Relaxed structures: I4/mcm CuAl2(101) on Pnma LaAsTe(001)

4 cells of CuAl2(101) on 3 of LaAsTe(001), with [10-1] along [100]; the film is strained by +4.8% and +3.0% in the plane and −3.5% along its normal. The learned potential PET-MAD placed the film on the substrate, for up to three pairs of terminations. DFT then relaxed up to 6 Å on each side of the interface, with the rest of the substrate held and the rest of the film rigid, and the same atoms of each slab alone.

The interface (56 Al, 30 As, 28 Cu, 30 La and 30 Te atoms), relaxed in r2SCAN+rVV10:
174
Lattice="0 7.8981 0 -12.5501 0 0 0 0 51.2" pbc="T T F"
Te -11.502 3.256 6.857
Te -7.319 3.256 6.857
Te -3.135 3.256 6.857
La -9.404 5.448 7.444
La -5.221 5.448 7.444
La -1.038 5.448 7.444
As -9.415 0.599 8.079
As -5.231 0.599 8.079
As -1.048 0.599 8.079
As -11.503 7.234 8.991
As -7.319 7.234 8.991
As -3.136 7.234 8.991
La -11.504 2.127 10.141
La -7.32 2.127 10.141
La -3.137 2.127 10.141
Te -9.412 4.531 10.388
Te -5.228 4.531 10.388
Te -1.045 4.531 10.388
La -11.504 6.134 12.205
La -7.321 6.134 12.205
La -3.138 6.134 12.205
Te -9.413 0.729 12.258
Te -5.229 0.729 12.258
Te -1.046 0.729 12.258
As -11.504 3.251 13.42
As -7.321 3.251 13.42
As -3.138 3.251 13.42
As -9.413 4.647 14.219
As -5.229 4.647 14.219
As -1.046 4.647 14.219
La -9.413 1.764 15.434
La -5.229 1.764 15.434
La -1.046 1.764 15.434
Te -11.504 7.169 15.381
Te -7.321 7.169 15.381
Te -3.138 7.169 15.381
Te -11.504 3.22 17.438
Te -7.321 3.22 17.438
Te -3.138 3.22 17.438
La -9.413 5.713 17.385
La -5.229 5.713 17.385
La -1.046 5.713 17.385
As -9.413 0.698 18.6
As -5.229 0.698 18.6
As -1.046 0.698 18.6
As -11.504 7.2 19.399
As -7.321 7.2 19.399
As -3.138 7.2 19.399
La -11.504 2.185 20.614
La -7.321 2.185 20.614
La -3.138 2.185 20.614
Te -9.413 4.678 20.561
Te -5.229 4.678 20.561
Te -1.046 4.678 20.561
Te -9.413 0.729 22.618
Te -5.229 0.729 22.618
Te -1.046 0.729 22.618
La -11.504 6.134 22.565
La -7.321 6.134 22.565
La -3.138 6.134 22.565
As -11.504 3.251 23.78
As -7.321 3.251 23.78
As -3.138 3.251 23.78
As -9.413 4.647 24.579
As -5.229 4.647 24.579
As -1.046 4.647 24.579
Te -11.504 7.169 25.741
Te -7.321 7.169 25.741
Te -3.138 7.169 25.741
La -9.413 1.764 25.794
La -5.229 1.764 25.794
La -1.046 1.764 25.794
Te -7.318 3.28 27.722
Te -3.128 3.334 27.669
La -9.418 5.693 27.717
La -5.239 5.705 27.74
La -1.033 5.738 27.746
Te -11.507 3.246 27.788
As -9.406 0.609 28.904
As -5.237 0.563 28.917
As -1.023 0.581 29.037
As -7.37 7.125 29.739
As -11.413 7.267 29.848
As -3.209 7.215 29.869
La -3.142 2.223 30.644
La -7.333 1.994 30.69
La -11.485 2.2 30.914
Te -9.364 4.65 30.974
Te -0.933 4.742 30.96
Te -5.342 4.561 31.107
Al -10.751 7.637 32.941
Al -4.559 7.813 32.945
Al -7.772 3.898 33.153
Cu -9.258 1.82 33.276
Al -1.476 3.621 33.263
Cu -12.511 5.835 33.266
Cu -6.118 5.88 33.278
Cu -3.071 1.844 33.468
Al -7.221 0.266 33.729
Al -0.951 0.311 33.666
Al -4.107 4.18 33.685
Al -10.36 4.287 33.732
Al -11.399 1.815 34.695
Al -2.059 5.78 34.738
Al -5.216 1.832 34.79
Al -8.266 5.825 34.798
Cu -9.361 0.191 35.11
Cu -3.076 0.171 35.138
Cu -12.491 4.143 35.089
Cu -6.204 4.176 35.112
Al -11.405 6.518 35.417
Al -5.129 6.545 35.438
Al -8.369 2.582 35.535
Al -2.081 2.522 35.67
Al -0.882 0.1 36.563
Al -7.203 0.154 36.58
Al -10.377 4.107 36.612
Al -4.107 4.12 36.606
Cu -12.428 2.553 36.923
Cu -9.318 6.507 36.947
Cu -3.024 6.497 36.938
Cu -6.194 2.582 36.95
Al -10.335 1.022 37.288
Al -4.079 1.035 37.303
Al -7.209 4.982 37.28
Al -0.919 4.984 37.276
Al -8.304 2.53 38.383
Al -2.029 2.53 38.383
Al -11.442 6.479 38.383
Al -5.167 6.479 38.383
Cu -12.461 0.991 38.746
Cu -6.186 0.991 38.746
Cu -9.324 4.94 38.746
Cu -3.049 4.94 38.746
Al -11.45 3.402 39.112
Al -5.175 3.402 39.112
Al -8.312 7.351 39.112
Al -2.038 7.351 39.112
Al -10.357 0.942 40.191
Al -4.082 0.942 40.191
Al -7.219 4.891 40.191
Al -0.944 4.891 40.191
Cu -9.325 3.336 40.538
Cu -3.05 3.336 40.538
Cu -12.462 7.285 40.538
Cu -6.187 7.285 40.538
Al -7.235 1.803 40.887
Al -0.96 1.803 40.887
Al -10.373 5.752 40.887
Al -4.098 5.752 40.887
Al -11.443 3.319 41.945
Al -5.167 3.319 41.945
Al -8.305 7.268 41.945
Al -2.03 7.268 41.945
Cu -9.344 1.733 42.363
Cu -3.068 1.733 42.363
Cu -12.481 5.682 42.363
Cu -6.206 5.682 42.363
Al -11.391 0.073 42.722
Al -5.116 0.073 42.722
Al -8.254 4.022 42.722
Al -1.979 4.022 42.722
Al -7.207 1.613 43.74
Al -0.931 1.613 43.74
Al -10.344 5.562 43.74
Al -4.069 5.562 43.74
Cu -9.282 0.054 44.171
Cu -3.007 0.054 44.171
Cu -12.42 4.003 44.171
Cu -6.145 4.003 44.171
Al -10.835 2.127 44.384
Al -4.559 2.127 44.384
Al -7.697 6.076 44.384
Al -1.422 6.076 44.384

The strained slab of I4/mcm CuAl2(101) alone (56 Al and 28 Cu atoms), relaxed in r2SCAN+rVV10:
84
Lattice="0 7.8981 0 -12.5501 0 0 0 0 25.6" pbc="T T F"
Al -7.702 3.71 7.123
Al -1.426 3.709 7.123
Al -10.839 7.659 7.122
Al -4.564 7.659 7.123
Cu -9.307 1.82 7.391
Cu -3.032 1.82 7.391
Cu -12.445 5.769 7.391
Cu -6.17 5.769 7.391
Al -7.212 0.237 7.812
Al -0.937 0.237 7.812
Al -10.35 4.186 7.812
Al -4.075 4.186 7.812
Al -11.426 1.789 8.823
Al -5.151 1.788 8.823
Al -8.289 5.738 8.823
Al -2.014 5.738 8.823
Cu -9.359 0.149 9.172
Cu -3.084 0.149 9.172
Cu -12.496 4.098 9.172
Cu -6.221 4.098 9.172
Al -8.317 2.537 9.572
Al -2.041 2.537 9.572
Al -11.454 6.486 9.572
Al -5.179 6.486 9.572
Al -7.257 0.105 10.661
Al -0.982 0.105 10.661
Al -10.395 4.054 10.661
Al -4.12 4.054 10.661
Cu -12.461 2.502 11.005
Cu -6.186 2.502 11.005
Cu -9.323 6.451 11.005
Cu -3.048 6.451 11.005
Al -10.353 0.981 11.344
Al -4.078 0.981 11.344
Al -7.216 4.93 11.344
Al -0.941 4.93 11.344
Al -8.315 2.457 12.436
Al -2.04 2.457 12.436
Al -11.453 6.406 12.436
Al -5.178 6.406 12.436
Cu -12.472 0.918 12.8
Cu -6.197 0.918 12.8
Cu -9.335 4.867 12.8
Cu -3.059 4.867 12.8
Al -11.461 3.329 13.166
Al -5.186 3.329 13.166
Al -8.323 7.278 13.166
Al -2.048 7.278 13.166
Al -10.367 0.87 14.245
Al -4.092 0.87 14.245
Al -7.23 4.819 14.245
Al -0.955 4.819 14.245
Cu -9.336 3.263 14.592
Cu -3.061 3.263 14.592
Cu -12.473 7.213 14.592
Cu -6.198 7.213 14.592
Al -7.246 1.731 14.941
Al -0.971 1.731 14.941
Al -10.383 5.68 14.941
Al -4.108 5.68 14.941
Al -11.453 3.247 15.999
Al -5.178 3.247 15.999
Al -8.316 7.196 15.999
Al -2.041 7.196 15.999
Cu -9.354 1.66 16.416
Cu -3.079 1.66 16.416
Cu -12.492 5.609 16.416
Cu -6.217 5.609 16.416
Al -11.402 0 16.776
Al -5.127 0 16.776
Al -8.264 3.949 16.776
Al -1.989 3.949 16.776
Al -7.217 1.541 17.794
Al -0.942 1.541 17.794
Al -10.355 5.49 17.794
Al -4.08 5.49 17.794
Cu -12.431 3.931 18.225
Cu -6.156 3.931 18.225
Cu -9.293 7.88 18.225
Cu -3.018 7.88 18.225
Al -10.845 2.055 18.438
Al -4.57 2.055 18.438
Al -7.708 6.004 18.438
Al -1.433 6.004 18.438
